Relaxed point defects in Bi2Te3 (R-3m)

Each is one defect in a periodic cell, named by the atoms that it adds and removes. Nearby atoms may have rearranged, and its site needn't be the most stable one. Unless it was free, the lattice is the bulk crystal's, which may come from another functional.

Sb in place of one Te atom (Bi20SbTe29, charge +1), relaxed in r2SCAN+rVV10:
50
Lattice="10.9818 -3.8042 0 -4.3927 2.5361 -10.4895 0 15.2168 0" pbc="T T T"
Te 4.29 2.563 -10.475
Te 6.587 6.396 -10.475
Te -0.028 10.137 -10.477
Te 4.439 10.202 -10.442
Te 2.115 13.882 -10.366
Te -4.347 17.702 -10.444
Bi 6.538 1.29 -8.556
Bi 0.046 5.173 -8.529
Bi 2.195 8.865 -8.509
Bi -2.17 16.501 -8.487
Bi 4.363 5.047 -8.425
Bi 6.547 8.844 -8.355
Bi -2.22 8.862 -8.442
Bi 4.414 12.645 -8.352
Bi 2.219 1.213 -8.279
Bi -0.017 12.619 -8.337
Te -2.204 3.927 -6.923
Te 2.116 3.833 -6.705
Te 6.548 3.784 -6.745
Te 0.001 7.638 -6.749
Te 4.355 7.623 -6.709
Te -2.254 11.38 -6.669
Te 2.196 11.399 -6.674
Te 6.642 11.462 -6.685
Te -0.045 15.205 -6.661
Te 4.428 0.006 -6.64
Sb 7.366 -1.137 -4.1
Te -0.73 2.71 -3.851
Te 4.407 2.496 -3.785
Te 8.847 2.725 -3.788
Te 2.165 6.256 -3.776
Te 6.584 6.335 -3.771
Te 0.036 10.145 -3.792
Te 4.443 10.101 -3.76
Te 8.781 10.115 -3.705
Te 2.291 13.902 -3.732
Bi 6.743 1.251 -2.255
Bi 2.187 8.791 -2.1
Bi 0.014 12.668 -2.072
Bi 4.395 5.031 -2.044
Bi -0.116 5.145 -1.998
Bi 8.787 5.182 -2.022
Bi 6.58 8.815 -2.009
Bi 2.378 1.127 -1.925
Bi 4.364 12.49 -1.919
Bi 8.646 -2.702 -1.818
Te 4.445 0.025 -0.105
Te 2.262 11.393 -0.054
Te 2.159 3.825 -0.034
Te 6.627 3.856 -0.031

Sb in place of one Te atom (Bi38SbTe56, charge -1), relaxed in r2SCAN+rVV10:
95
Lattice="-4.3927 10.1446 -10.4895 -15.3745 3.8042 0 -4.3927 12.6807 10.4895" pbc="T T T"
Te -4.395 10.143 -10.487
Bi -13.205 12.676 -8.454
Bi -8.799 12.683 -8.454
Bi -17.564 12.677 -8.445
Te -15.371 11.399 -6.762
Te -10.991 11.411 -6.761
Te -17.562 15.218 -6.753
Te -13.176 15.221 -6.767
Te -8.791 15.224 -6.766
Te -4.397 7.605 -6.739
Te -6.596 11.412 -6.742
Sb -4.392 10.154 -3.987
Te -6.582 6.341 -3.757
Te -17.58 10.143 -3.765
Te -8.794 10.161 -3.755
Te -15.371 13.964 -3.772
Te -6.608 13.953 -3.768
Te -17.558 17.756 -3.77
Te -10.98 6.351 -3.728
Te -13.173 10.152 -3.732
Te -10.992 13.957 -3.731
Te -13.177 17.763 -3.739
Te -8.778 17.759 -3.735
Bi -6.465 8.958 -2.191
Bi -17.664 12.749 -2.195
Bi -19.765 16.377 -2.195
Bi -13.17 5.089 -2.031
Bi -8.76 5.101 -2.025
Bi -4.382 5.09 -2.034
Bi -15.37 8.91 -2.032
Bi -10.95 8.888 -2.024
Bi -13.194 12.689 -2.034
Bi -8.776 12.692 -2.035
Bi -15.378 16.486 -2.045
Bi -10.975 16.499 -2.039
Bi -6.566 16.479 -2.034
Bi -17.574 20.279 -2.037
Bi -13.167 20.3 -2.034
Bi -8.77 20.298 -2.033
Te -10.99 3.803 -0.002
Te -6.588 3.801 -0.007
Te -2.198 3.804 -0.003
Te -13.189 7.61 -0.003
Te -8.804 7.599 0.011
Te -4.396 7.613 -0.017
Te -15.371 11.411 0.004
Te -10.986 11.42 -0.007
Te -6.592 11.41 -0.019
Te -17.579 15.217 -0.023
Te -13.182 15.225 -0.007
Te -8.787 15.224 -0.007
Te -19.768 19.033 0.004
Te -15.374 19.021 -0.008
Te -10.979 19.028 0.001
Te -21.965 22.826 -0.006
Te -17.568 22.825 -0.008
Te -13.176 22.827 0.001
Bi -15.369 6.334 2.045
Bi -6.605 6.344 2.001
Bi -10.959 6.374 2.006
Bi -17.593 10.149 2.006
Bi -8.806 10.132 2.007
Bi -4.415 10.134 2.007
Bi -13.227 10.161 2
Bi -15.404 13.939 1.997
Bi -10.998 13.938 2.033
Bi -6.602 13.926 2.001
Bi -17.595 17.728 1.999
Bi -13.194 17.742 2.028
Bi -8.792 17.749 2.038
Bi -19.779 21.502 1.99
Bi -15.393 21.548 2.031
Bi -10.987 21.556 2.039
Te -15.384 8.878 3.727
Te -10.987 8.885 3.722
Te -6.593 8.873 3.715
Te -17.582 12.682 3.719
Te -13.189 12.684 3.725
Te -8.786 12.674 3.72
Te -19.776 16.475 3.716
Te -15.384 16.475 3.718
Te -10.984 16.48 3.731
Te -6.591 16.47 3.72
Te -17.575 20.274 3.72
Te -13.186 20.282 3.731
Te -15.372 11.415 6.748
Te -10.983 11.409 6.753
Te -6.585 11.419 6.75
Te -17.567 15.226 6.752
Te -13.171 15.228 6.757
Te -8.78 15.222 6.755
Te -19.768 19.038 6.755
Bi -15.357 13.963 8.456
Bi -10.968 13.952 8.452
Bi -6.573 13.959 8.46

Sb in place of one Te atom (Bi38SbTe56, atomic moments summing to 0.6 μB), relaxed in r2SCAN+rVV10:
95
Lattice="-4.3927 10.1446 -10.4895 -15.3745 3.8042 0 -4.3927 12.6807 10.4895" pbc="T T T"
Bi -17.57 12.668 -8.456
Bi -13.203 12.68 -8.46
Bi -8.804 12.681 -8.457
Te -15.371 11.398 -6.768
Te -10.988 11.412 -6.767
Te -13.164 15.222 -6.768
Te -8.783 15.223 -6.769
Te -4.389 7.632 -6.735
Te -6.576 11.413 -6.747
Te -17.593 15.199 -6.733
Sb -4.377 10.15 -3.93
Te -6.585 6.325 -3.768
Te -17.563 10.125 -3.77
Te -8.8 10.168 -3.771
Te -15.358 13.96 -3.772
Te -6.602 13.963 -3.772
Te -17.55 17.763 -3.772
Te -10.973 6.347 -3.745
Te -13.168 10.147 -3.742
Te -10.979 13.961 -3.731
Te -13.183 17.76 -3.742
Te -8.782 17.764 -3.743
Bi -6.53 8.91 -2.209
Bi -17.605 12.714 -2.192
Bi -19.747 16.437 -2.197
Bi -13.17 5.08 -2.044
Bi -8.777 5.07 -2.039
Bi -4.373 5.085 -2.028
Bi -15.359 8.891 -2.035
Bi -10.97 8.884 -2.043
Bi -13.169 12.689 -2.036
Bi -8.765 12.696 -2.03
Bi -15.367 16.486 -2.032
Bi -10.972 16.505 -2.041
Bi -6.568 16.493 -2.043
Bi -17.561 20.298 -2.04
Bi -13.162 20.3 -2.038
Bi -8.773 20.299 -2.039
Te -10.977 3.802 -0.01
Te -6.578 3.797 -0.011
Te -2.196 3.804 -0.008
Te -13.175 7.61 -0.012
Te -8.795 7.601 -0.001
Te -4.395 7.612 -0.024
Te -15.37 11.413 -0.009
Te -10.976 11.421 -0.015
Te -6.589 11.408 -0.025
Te -17.581 15.209 -0.03
Te -13.177 15.221 -0.013
Te -8.785 15.24 -0.002
Te -19.765 19.02 -0.016
Te -15.37 19.019 -0.013
Te -10.974 19.03 -0.001
Te -21.961 22.823 -0.012
Te -17.565 22.823 -0.012
Te -13.17 22.828 -0.005
Bi -15.378 6.342 2.03
Bi -6.576 6.349 2.002
Bi -10.954 6.37 2.03
Bi -4.405 10.136 2.002
Bi -17.588 10.156 1.997
Bi -13.215 10.156 1.997
Bi -8.781 10.15 2.008
Bi -15.404 13.942 1.993
Bi -10.998 13.933 2.03
Bi -6.592 13.921 1.993
Bi -17.589 17.72 1.992
Bi -13.19 17.746 2.022
Bi -8.792 17.74 2.044
Bi -19.777 21.509 1.995
Bi -15.393 21.548 2.023
Bi -10.987 21.557 2.027
Te -15.379 8.881 3.717
Te -10.978 8.89 3.721
Te -6.584 8.877 3.717
Te -17.578 12.682 3.715
Te -13.188 12.68 3.716
Te -8.78 12.678 3.72
Te -19.77 16.474 3.713
Te -15.378 16.475 3.711
Te -10.982 16.478 3.728
Te -6.586 16.466 3.716
Te -17.57 20.269 3.709
Te -13.179 20.286 3.722
Te -15.368 11.418 6.741
Te -10.974 11.411 6.745
Te -6.582 11.418 6.741
Te -17.566 15.22 6.744
Te -13.169 15.222 6.746
Te -19.76 19.028 6.747
Te -8.776 15.225 6.75
Bi -15.361 13.957 8.449
Bi -10.96 13.95 8.446
Bi -6.573 13.956 8.451
Te -19.759 16.487 10.482

Pb in place of one Bi atom (Bi37PbTe57, charge -1), relaxed in r2SCAN+rVV10:
95
Lattice="-4.3927 10.1446 -10.4895 -15.3745 3.8042 0 -4.3927 12.6807 10.4895" pbc="T T T"
Te -4.394 10.141 -10.485
Bi -17.587 12.674 -8.455
Bi -13.19 12.679 -8.457
Bi -8.803 12.687 -8.454
Te -4.399 7.602 -6.751
Te -15.377 11.41 -6.754
Te -10.989 11.415 -6.753
Te -6.597 11.415 -6.751
Te -17.579 15.215 -6.75
Te -13.191 15.208 -6.75
Te -8.788 15.226 -6.738
Te -10.979 6.347 -3.725
Te -6.586 6.345 -3.73
Te -17.57 10.149 -3.727
Te -8.788 10.15 -3.73
Te -13.181 10.152 -3.728
Te -4.388 10.151 -3.728
Te -15.372 13.958 -3.732
Te -10.994 13.961 -3.739
Te -6.586 13.955 -3.735
Te -17.564 17.763 -3.727
Te -13.181 17.761 -3.731
Te -8.786 17.762 -3.737
Bi -13.171 5.081 -2.029
Bi -8.768 5.082 -2.026
Bi -4.381 5.101 -2.009
Bi -15.368 8.885 -2.02
Bi -10.97 8.893 -2.026
Bi -6.57 8.892 -2.017
Bi -17.556 12.694 -2.017
Bi -13.157 12.696 -2.027
Bi -8.762 12.685 -2.017
Bi -19.752 16.491 -2.019
Bi -15.374 16.485 -2.011
Bi -10.983 16.483 -2.03
Bi -6.585 16.492 -2.035
Bi -17.555 20.296 -2.023
Bi -13.175 20.287 -2.03
Bi -8.785 20.296 -2.033
Te -10.987 3.804 0.003
Te -6.594 3.805 0.005
Te -2.2 3.805 0.007
Te -13.182 7.607 0.003
Te -8.786 7.607 0.004
Te -4.395 7.583 -0.022
Te -15.379 11.42 0.007
Te -10.981 11.411 -0.002
Te -6.615 11.428 -0.029
Te -17.549 15.232 -0.022
Te -13.17 15.217 0.002
Te -8.785 15.224 -0.004
Te -19.77 19.022 0.007
Te -15.366 19.028 0.008
Te -10.982 19.025 0.004
Te -21.965 22.826 0.003
Te -17.571 22.826 0.006
Te -13.175 22.833 0.005
Bi -15.391 6.335 2.033
Bi -10.993 6.334 2.037
Bi -13.186 10.138 2.029
Bi -10.986 13.935 2.025
Bi -13.204 17.734 2.029
Bi -8.803 17.739 2.03
Bi -15.39 21.55 2.032
Bi -10.999 21.548 2.035
Bi -19.78 21.551 2.033
Bi -6.603 6.372 2.07
Bi -8.767 10.12 2.064
Pb -4.4 10.143 2.07
Bi -17.577 10.171 2.064
Bi -15.413 13.918 2.062
Bi -6.577 13.929 2.058
Bi -17.615 17.729 2.058
Te -15.371 8.867 3.735
Te -10.994 8.876 3.734
Te -13.168 12.677 3.732
Te -8.781 12.67 3.744
Te -15.384 16.477 3.744
Te -10.986 16.473 3.732
Te -6.598 16.486 3.733
Te -17.572 20.29 3.734
Te -13.185 20.279 3.736
Te -6.65 8.843 3.797
Te -17.512 12.644 3.796
Te -19.772 16.556 3.792
Te -15.361 11.41 6.762
Te -10.981 11.419 6.762
Te -6.586 11.418 6.755
Te -17.566 15.221 6.756
Te -13.174 15.219 6.761
Te -8.784 15.211 6.755
Te -19.766 19.038 6.763
Bi -15.363 13.951 8.461
Bi -10.96 13.969 8.466
Bi -6.587 13.966 8.462
